Relaxed crystal structures

Ba12Ga3O4 (Im-3), relaxed in r2SCAN+rVV10:
{"group": "Im-3", "cell": {"a": 10.826}, "sites": [["Ba", "24g", 0, 0.2271, 0.2819], ["Ga", "6b", 0, 0.5, 0.5], ["O", "8c", 0.25, 0.25, 0.25]]}

Sc6Ga2O (Fm-3m), relaxed in r2SCAN+rVV10:
{"group": "Fm-3m", "cell": {"a": 8.725}, "sites": [["Sc", "24e", 0.2518, 0, 0], ["Ga", "8c", 0.25, 0.25, 0.25], ["O", "4a", 0, 0, 0]]}

Y3GaO (Cmcm), relaxed in r2SCAN+rVV10:
{"group": "Cmcm", "cell": {"a": 3.655, "b": 12.17, "c": 9.379}, "sites": [["Y", "4c", 0, 0.053, 0.25], ["Y", "8f", 0, 0.3713, 0.0496], ["Ga", "4c", 0, 0.7472, 0.25], ["O", "4a", 0, 0, 0]]}

Y3GaO (Pnma), relaxed in r2SCAN+rVV10:
{"group": "Pnma", "cell": {"a": 6.718, "b": 9.669, "c": 6.414}, "sites": [["Y", "4c", 0.4915, 0.25, 0.0781], ["Y", "8d", 0.3086, 0.0325, 0.6867], ["Ga", "4c", 0.0697, 0.25, 0.9609], ["O", "4b", 0, 0, 0.5]]}

Ca3GaO (Pm-3m), relaxed in r2SCAN+rVV10:
{"group": "Pm-3m", "cell": {"a": 4.755}, "sites": [["Ca", "3c", 0, 0.5, 0.5], ["Ga", "1a", 0, 0, 0], ["O", "1b", 0.5, 0.5, 0.5]]}

Ca2Ga2O5 (Ima2), relaxed in r2SCAN+rVV10:
{"group": "Ima2", "cell": {"a": 14.544, "b": 5.556, "c": 5.333}, "sites": [["Ca", "8c", 0.1071, 0.0272, 0], ["Ga", "4a", 0, 0, 0.4884], ["Ga", "4b", 0.25, 0.5703, 0.0355], ["O", "4b", 0.25, 0.6231, 0.3864], ["O", "8c", 0.0145, 0.7456, 0.2403], ["O", "8c", 0.141, 0.0705, 0.4575]]}

Sc6Ga2O (P-3m1), relaxed in r2SCAN+rVV10:
{"group": "P-3m1", "cell": {"a": 6.139, "c": 5.058}, "sites": [["Sc", "6i", 0.8302, 0.1698, 0.2497], ["Ga", "2d", "1/3", "2/3", 0.2517], ["O", "1a", 0, 0, 0]]}
